Relaxed structures from a DFT study of the aqueous equilibrium [Ce(H2PO4)(H2O)7]²⁺ + H2O ⇌ [Ce(HPO4)(H2O)8]⁺ + H⁺; ligand, in any protonation state: phosphate

They can include metastable forms and fragments. Learned potentials proposed many of the starting structures.

A dissolved species (1 Ce, 15 H, 11 O and 1 P atoms, charge +1, doublet), relaxed in B3LYP-D4 in a continuum of water:
28
pbc="F F F"
Ce -0.12 0.49 0.016
O 0.115 -1.359 -1.4
P 0.058 -2.895 -1.21
O -0.43 -3.217 0.203
O -0.655 -3.595 -2.336
O 1.617 -3.398 -1.182
O 0.81 2.919 0.332
O -2.116 -1.092 0.666
O 0.795 -1.312 1.672
O 2.458 0.456 -0.389
O -2.327 1.777 -0.349
O 0.004 1.516 -2.36
O -0.782 1.234 2.427
H -1.676 -1.977 0.591
H 0.393 -2.135 1.275
H 2.775 -0.439 -0.592
H 0.433 0.942 -3.014
H -0.144 1.021 3.127
H -2.968 1.741 0.379
H 0.174 3.602 0.597
H 0.427 -1.25 2.566
H 0.436 2.38 -2.453
H 2.043 -3.341 -2.053
H 3.007 0.756 0.353
H -2.393 -1.012 1.591
H -2.248 2.717 -0.577
H 1.293 3.297 -0.42
H -0.979 2.177 2.543

A dissolved species (1 Ce, 17 H, 12 O and 1 P atoms, charge +1, doublet), relaxed in B3LYP-D4 in a continuum of water:
31
pbc="F F F"
Ce 0.302 -0.367 -0.308
O -1.982 3.703 1.214
P -1.736 2.096 1.193
O -0.708 1.802 0.079
O -1.148 1.678 2.542
O -3.089 1.5 0.866
O -2.283 -0.585 -0.729
O 2.379 1.026 -1.07
O -0.302 1.022 -2.493
O 2.43 -1.713 0.429
O 0.986 -1.598 -2.506
O -0.297 -2.916 -0.165
O 1.405 0.841 1.766
O -0.855 -0.994 1.981
H -1.004 0.615 -3.024
H 1.779 0.241 2.43
H -1.057 -0.111 2.384
H -0.165 -3.304 0.715
H 2.657 1.619 -0.353
H 2.512 -2.597 0.038
H -2.702 0.13 -0.175
H 1.247 -1.009 -3.232
H -1.195 4.208 1.477
H 3.273 -1.271 0.241
H 0.614 1.252 2.196
H 1.711 -2.237 -2.422
H -2.646 -1.419 -0.394
H -0.751 1.7 -1.951
H 0.18 -3.5 -0.776
H 2.158 1.611 -1.812
H -1.715 -1.424 1.858

A dissolved species (1 Ce, 15 H, 11 O and 1 P atoms, charge +1, doublet), relaxed in B3LYP-D4 in a continuum of water:
28
pbc="F F F"
Ce -0.125 -0.611 -0.203
O -1.204 2.2 2.485
P 0.227 2.038 2.017
O 1.138 2.512 3.275
O 0.555 0.549 1.742
O 0.612 2.87 0.794
O -0.857 -2.97 0.509
O 1.841 1.038 -0.888
O -2.187 -1.203 -1.681
O 2.035 -1.92 0.351
O -2.233 0.007 1.193
O -1.025 1.686 -1.126
O 0.79 -1.481 -2.482
H 2.086 2.553 3.068
H -1.798 -3.077 0.723
H -0.375 -3.373 1.249
H 2.695 0.725 -0.554
H 1.596 1.803 -0.306
H -2.495 -0.484 -2.256
H -2.081 -1.969 -2.266
H 2.64 -1.462 0.956
H 2.586 -2.209 -0.395
H -3.019 0.222 0.668
H -2.012 0.831 1.705
H -0.533 2.325 -0.552
H -0.708 1.857 -2.027
H 0.202 -1.347 -3.243
H 1.647 -1.114 -2.754

A dissolved species (1 Ce, 13 H, 10 O and 1 P atoms, charge +1, doublet), relaxed in B3LYP-D4 in a continuum of water:
25
pbc="F F F"
Ce 0.212 0.174 0.192
O 0.41 0.42 -2.228
P 0.617 -1.067 -2.601
O 0.587 -1.799 -1.243
O -0.691 -1.542 -3.451
O 1.78 -1.371 -3.495
O 1.342 2.226 1.323
O -2.143 -0.887 -0.031
O -1.168 0.833 2.323
O 2.803 -0.06 0.142
O -1.303 2.195 -0.452
O 0.545 -1.743 1.894
H -1.703 2.144 -1.335
H 0.761 2.989 1.47
H 0.774 -2.597 1.494
H -0.645 1.011 3.121
H -2.185 -1.579 -0.71
H 3.098 -0.869 -0.306
H -1.526 -1.383 -2.982
H -0.208 -1.927 2.478
H -2.038 2.384 0.153
H 3.254 -0.063 1.001
H 2.133 2.585 0.89
H -1.846 0.195 2.599
H -2.859 -0.269 -0.248

A dissolved species (1 Ce, 11 H, 9 O and 1 P atoms, charge +1, doublet), relaxed in B3LYP-D4 in a continuum of water:
22
pbc="F F F"
Ce 0.141 -0.309 0.373
O 2.102 0.911 -0.413
P 1.572 2.337 -0.164
O 2.524 3.35 0.385
O 1.114 2.788 -1.677
O 0.269 2.119 0.637
O 1.927 -2.125 -0.01
O -1.306 -2.238 -0.51
O -0.546 0.447 -2
O 0.159 -1.342 2.704
O -2.234 0.389 1.095
H 1.664 -2.966 -0.417
H 0.539 -2.227 2.826
H -1.844 -2.079 -1.302
H -1.499 0.567 -2.135
H -2.972 -0.11 0.711
H 0.823 3.713 -1.733
H -0.143 1.325 -2.167
H 2.728 -1.846 -0.481
H -2.452 1.325 0.954
H -0.672 -1.341 3.206
H -1.894 -2.689 0.117

A dissolved species (1 Ce, 13 H, 10 O and 1 P atoms, charge +1, doublet), relaxed in B3LYP-D4 in a continuum of water:
25
pbc="F F F"
Ce 0.192 0.578 0.237
O 1.361 -4.071 0.961
P 0.383 -2.994 0.583
O -0.954 -3.035 1.31
O 0.049 -3.137 -1.034
O 0.983 -1.568 0.607
O -1.281 2.316 -0.974
O -1.836 -0.566 1.25
O 1.859 0.972 -1.695
O -0.826 -0.631 -1.799
O -0.532 2.092 2.187
O 2.318 1.522 1.33
H -0.415 -3.961 -1.254
H -1.959 1.973 -1.579
H -1.74 2.962 -0.413
H -1.604 -1.55 1.298
H -2.653 -0.505 0.733
H 2.313 1.83 -1.725
H 1.555 0.808 -2.601
H -0.574 -1.58 -1.701
H -0.52 -0.363 -2.679
H -0.175 2.993 2.234
H -1.484 2.178 2.356
H 3.157 1.255 0.921
H 2.381 2.483 1.448

A dissolved species (1 Ce, 9 H, 8 O and 1 P atoms, charge +1, doublet), relaxed in B3LYP-D4 in a continuum of water:
19
pbc="F F F"
Ce 0.277 -0.73 -0.108
O -1.767 -0.552 -1.343
P -2.555 0.321 -0.341
O -1.644 0.349 0.908
O -3.992 -0.012 -0.106
O -2.443 1.802 -1.034
O 1.275 0.359 1.964
O 2.609 -0.621 -1.153
O 0.245 -3.026 0.959
O 0.426 1.627 -1.161
H 2.959 0.25 -1.404
H 2.212 0.609 1.933
H -0.475 2.011 -1.192
H -0.354 -3.706 0.608
H 0.964 2.264 -0.664
H -2.976 2.482 -0.589
H 3.346 -1.083 -0.721
H 1.087 -3.48 1.13
H 0.808 1.135 2.314

A dissolved species with 12 outer waters (1 Ce, 41 H, 24 O and 1 P atoms, charge +1, doublet), relaxed in B3LYP-D4 in a continuum of water:
67
pbc="F F F"
Ce 0.106 -0.288 -0.539
O -1.976 3.488 1.723
P -2.104 1.979 1.189
O -0.788 1.642 0.472
O -2.298 1.052 2.402
O -3.288 1.958 0.236
O -2.526 -0.408 -1.072
O 2.208 1.182 -1.123
O -0.599 1.275 -2.591
O 2.153 -1.984 -0.233
O 0.848 -1.107 -2.926
O -0.652 -2.813 -0.909
O 1.445 0.24 1.694
O -1.135 -1.289 1.564
H -1.114 0.679 -3.182
H 2.256 -0.241 1.989
H -1.517 -0.486 1.998
H -0.287 -3.278 -0.126
H 2.235 1.942 -0.499
H 2.219 -2.58 -1.011
H -2.907 0.438 -0.732
H 1.324 -0.44 -3.445
H -1.123 3.634 2.232
H 3.009 -1.503 -0.207
H 0.916 0.413 2.51
H 1.401 -1.918 -2.946
H -2.97 -1.11 -0.544
H -1.24 2 -2.37
H -0.206 -3.214 -1.671
H 2.175 1.563 -2.036
H -1.928 -1.793 1.277
O 0.336 3.699 3.059
H 0.272 2.834 3.521
H 1.02 3.536 2.371
O 1.739 2.187 -3.602
H 0.818 1.883 -3.399
H 2.024 1.663 -4.366
O 4.34 -0.28 -0.26
H 5.051 -0.414 -0.905
H 3.689 0.336 -0.677
O -2.405 -0.471 -3.8
H -1.991 -1.301 -4.082
H -2.572 -0.585 -2.833
O 2.268 -3.453 -2.597
H 1.778 -4.285 -2.701
H 3.134 -3.611 -3.004
O -0.053 1.051 3.861
H -0.125 0.594 4.711
H -0.956 1.021 3.442
O 0.655 -3.44 1.581
H 0.07 -2.707 1.862
H 1.361 -2.976 1.081
O -2.477 3.163 -2.034
H -3.175 3.119 -2.704
H -2.869 2.754 -1.215
O 3.861 -0.841 2.408
H 3.859 -1.805 2.51
H 4.215 -0.683 1.505
O 2.211 2.801 1.14
H 2.001 1.877 1.434
H 3.12 2.963 1.433
O -3.606 -2.175 0.726
H -4.093 -1.616 1.387
H -4.079 -3.017 0.656
O -4.587 -0.366 2.479
H -3.762 0.192 2.501
H -4.709 -0.678 3.388

A dissolved species with 12 outer waters (1 Ce, 41 H, 24 O and 1 P atoms, charge +1, doublet), relaxed in B3LYP-D4 in a continuum of water:
67
pbc="F F F"
Ce 0.151 -0.352 -0.681
O -2.247 3.932 -0.037
P -2.029 2.363 0.2
O -0.915 1.881 -0.76
O -1.58 2.125 1.648
O -3.355 1.706 -0.152
O -2.48 -0.678 -1.137
O 2.288 0.877 -1.649
O -0.386 0.453 -3.168
O 2.213 -1.483 0.443
O 1.114 -1.997 -2.464
O -0.685 -2.799 -0.373
O 1.126 1.264 1.202
O -1.089 -0.62 1.643
H -1.132 -0.094 -3.528
H 1.537 0.934 2.037
H -1.338 0.312 1.852
H -0.233 -3.422 0.246
H 2.087 1.836 -1.574
H 2.447 -2.325 -0.012
H -2.887 0.194 -0.887
H 1.672 -1.563 -3.137
H -1.455 4.502 0.2
H 3.022 -0.914 0.434
H 0.291 1.696 1.484
H 1.647 -2.706 -2.051
H -2.841 -1.301 -0.472
H -0.774 1.318 -2.955
H -0.695 -3.254 -1.228
H 2.394 0.677 -2.607
H -1.939 -1.114 1.558
O 0.686 -4.412 1.359
H 0.258 -5.178 1.771
H 0.777 -3.726 2.062
O -0.371 4.071 3.068
H -0.832 3.33 2.59
H 0.428 3.67 3.443
O -4.878 0.451 1.64
H -4.337 0.976 0.986
H -5.791 0.506 1.322
O -2.513 -1.113 -3.807
H -2.642 -1.096 -2.826
H -2.248 -2.022 -4.015
O 2.074 -0.003 -4.219
H 2.388 0.315 -5.078
H 1.135 0.278 -4.132
O 1.367 3.347 -0.75
H 1.688 2.949 0.08
H 0.487 2.897 -0.847
O 2.39 -3.913 -0.799
H 1.868 -4.312 -0.069
H 3.216 -4.418 -0.85
O -3.501 -1.821 1.182
H -3.847 -2.632 1.583
H -4.132 -1.089 1.412
O 1.001 -2.059 2.794
H 1.551 -1.872 1.993
H 0.161 -1.603 2.563
O -0.09 5.352 0.639
H -0.053 4.99 1.558
H 0.552 4.806 0.136
O 4.285 0.242 0.107
H 4.338 0.935 0.783
H 3.68 0.602 -0.585
O 2.112 0.369 3.62
H 3.076 0.293 3.687
H 1.788 -0.555 3.523

A dissolved species with 12 outer waters (1 Ce, 39 H, 23 O and 1 P atoms, charge +1, doublet), relaxed in B3LYP-D4 in a continuum of water:
64
pbc="F F F"
Ce 0.108 0.372 -0.186
O -1.604 4.677 1.18
P -1.655 3.071 1.176
O -0.652 2.583 0.107
O -1.229 2.549 2.551
O -3.079 2.697 0.789
O -2.36 0.588 -0.968
O 1.93 1.823 -1.296
O 0.183 -0.321 -2.592
O 2.29 -1.012 0.351
O -0.574 -2.189 0.015
O 1.241 1.44 1.957
O -1.329 -0.126 1.99
H -0.567 -0.9 -2.893
H 1.61 0.742 2.545
H -1.393 0.778 2.391
H -0.515 -2.427 0.955
H 2.741 1.296 -1.473
H 2.148 -1.921 0.022
H -2.796 1.244 -0.373
H -0.681 5.04 1.318
H 2.393 -1.068 1.334
H 0.459 1.854 2.399
H -2.896 -0.224 -0.946
H 1.011 -0.778 -2.868
H 0.128 -2.716 -0.435
H 2.21 2.517 -0.655
H -2.265 -0.428 1.857
O -0.428 -4.291 -3.053
H -0.943 -5.004 -2.644
H 0.245 -4.044 -2.381
O 2.271 -0.851 3.059
H 1.464 -1.342 3.37
H 2.967 -1.006 3.715
O 1.56 -3.345 -1.268
H 2.143 -4.09 -1.056
H 2.01 -2.822 -1.981
O -3.172 -2.166 -0.797
H -3.613 -3.02 -0.924
H -2.249 -2.365 -0.505
O 2.523 3.522 0.824
H 2.18 2.764 1.364
H 3.455 3.624 1.069
O 0.875 5.624 1.473
H 1.066 5.868 2.392
H 1.507 4.891 1.264
O -0.121 -1.924 3.651
H -0.609 -1.299 3.056
H -0.288 -2.807 3.289
O 3.991 -0.01 -1.51
H 3.595 -0.398 -0.693
H 4.94 0.087 -1.347
O -1.846 -1.941 -3.361
H -1.391 -2.815 -3.29
H -2.441 -1.925 -2.584
O 2.55 -1.647 -3.117
H 2.896 -1.886 -3.99
H 3.231 -1.076 -2.684
O -3.881 -0.98 1.616
H -3.764 -1.48 0.775
H -4.149 -1.642 2.271
O -4.146 3.763 -1.455
H -3.553 3.491 -2.17
H -3.734 3.383 -0.635

A dissolved species with 12 outer waters (1 Ce, 39 H, 23 O and 1 P atoms, charge +1, doublet), relaxed in B3LYP-D4 in a continuum of water:
64
pbc="F F F"
Ce 0.346 -0.179 -0.649
O -1.347 4.132 1.005
P -1.234 2.518 1.043
O -0.471 2.074 -0.224
O -0.41 2.219 2.29
O -2.638 1.928 1.044
O -2.309 -0.117 -0.718
O 2.125 0.911 -2.126
O -0.042 -0.795 -3.071
O 2.379 -1.697 -0.585
O -0.551 -2.596 -0.475
O 1.936 1.151 1.101
O -0.316 -0.56 1.89
H -0.893 -1.196 -3.38
H 2.436 0.602 1.761
H -0.23 0.349 2.257
H -1.402 -2.645 0.011
H 1.725 1.393 -2.884
H 2.244 -2.529 -0.077
H -2.535 0.623 -0.094
H -1.913 4.46 0.286
H 3.258 -1.333 -0.32
H 1.281 1.676 1.611
H -2.692 -0.926 -0.31
H 0.103 -0.003 -3.636
H 0.081 -3.172 0.012
H 2.799 1.485 -1.702
H -1.264 -0.759 2.043
O -3.06 -0.285 2.607
H -2.993 0.521 2.034
H -2.686 0.031 3.457
O 3.959 2.018 -0.421
H 3.227 1.92 0.24
H 4.359 2.888 -0.271
O 4.75 -0.555 0.205
H 4.673 0.391 -0.064
H 5.603 -0.866 -0.135
O -3.392 0.677 -3.047
H -3.1 0.362 -2.151
H -4.338 0.867 -2.966
O -1.507 2.77 -2.683
H -1.171 2.539 -1.783
H -2.233 2.131 -2.85
O 0.484 1.712 -4.143
H 0.58 2.1 -5.025
H -0.263 2.194 -3.692
O -2.442 -1.749 -3.942
H -2.458 -1.875 -4.902
H -2.921 -0.903 -3.78
O 3.466 -0.413 2.703
H 4.027 -0.656 1.938
H 2.862 -1.172 2.859
O -3.046 -2.332 0.76
H -3.869 -2.831 0.653
H -3.163 -1.762 1.554
O 1.503 -3.849 0.867
H 1.786 -4.771 0.955
H 1.507 -3.453 1.775
O 1.437 -2.287 3.066
H 0.73 -1.676 2.739
H 1.172 -2.558 3.957
O -1.708 1.274 4.526
H -1.017 0.912 5.099
H -1.222 1.67 3.759
